Relaxed structures from a DFT study of the aqueous cleavage of the Si-O bond of Si(CH3)3-OSi(OH)3 (a cluster model of a silylated oxide or low-k film) by HF with H3O⁺; 3 further explicit waters, its parts already together

They can include metastable forms and fragments. Learned potentials proposed many of the starting structures.

The reactants' complex (3 C, 1 F, 22 H, 8 O and 2 Si atoms, charge +1, singlet), relaxed in B3LYP-D4 in a continuum of water:
36
pbc="F F F"
C 1.157 -0.748 -2.3
Si 1.151 -1.642 -0.669
C 2.857 -1.804 0.05
C 0.272 -3.28 -0.766
O 0.285 -0.652 0.41
Si -1.228 -0.54 0.992
O -1.323 -1.596 2.23
O -2.358 -0.809 -0.169
O -1.541 1.008 1.428
F 0.901 3.155 -0.784
O -1.578 2.753 -0.562
O -2.417 1.066 -2.257
O 1.673 1.711 0.906
O 0.168 2.264 3.092
H 1.73 -1.315 -3.053
H 1.618 0.248 -2.198
H 0.131 -0.615 -2.678
H 3.337 -0.818 0.158
H 2.822 -2.282 1.043
H 3.491 -2.422 -0.607
H -0.749 -3.169 -1.168
H 0.822 -3.963 -1.434
H 0.205 -3.755 0.226
H -2.149 -1.678 2.73
H -2.516 -1.714 -0.48
H -0.979 1.443 2.123
H 1.262 0.832 0.722
H -0.593 2.953 -0.717
H -1.612 2.159 0.252
H -3.315 1.241 -2.582
H -1.925 2.151 -1.334
H -2.502 0.312 -1.63
H 1.252 2.002 1.757
H 1.292 2.469 0.025
H -0.049 3.186 3.307
H 0.409 1.848 3.936

The products' complex (3 C, 1 F, 22 H, 8 O and 2 Si atoms, charge +1, singlet), relaxed in B3LYP-D4 in a continuum of water:
36
pbc="F F F"
C 0.529 2.925 0.114
Si 1.955 1.817 -0.302
C 2.067 1.397 -2.104
C 3.565 2.371 0.428
O 0.195 -1.659 -0.841
Si -0.411 -2.962 -0.043
O 0.396 -4.334 -0.403
O -0.42 -2.713 1.56
O -1.955 -3.199 -0.541
F 1.6 0.365 0.464
O -0.547 -0.067 2.226
O -2.605 0.416 0.681
O -1.625 0.259 -1.665
O -3.956 -1.75 0.688
H 0.439 3.064 1.204
H 0.674 3.917 -0.346
H -0.417 2.507 -0.265
H 1.111 1 -2.482
H 2.313 2.302 -2.683
H 2.854 0.648 -2.289
H 3.478 2.523 1.516
H 3.872 3.328 -0.027
H 4.362 1.633 0.239
H 0.832 -1.074 -0.386
H -0.503 -1.79 1.902
H -2.143 -3.504 -1.442
H 0.275 0.254 1.809
H -1.825 0.29 1.312
H 1.357 -4.366 -0.281
H -0.542 0.268 3.136
H -2.213 0.423 -0.276
H -3.182 -0.439 0.743
H -1.159 1.056 -1.964
H -0.924 -0.416 -1.511
H -3.319 -2.37 0.262
H -4.13 -2.118 1.569
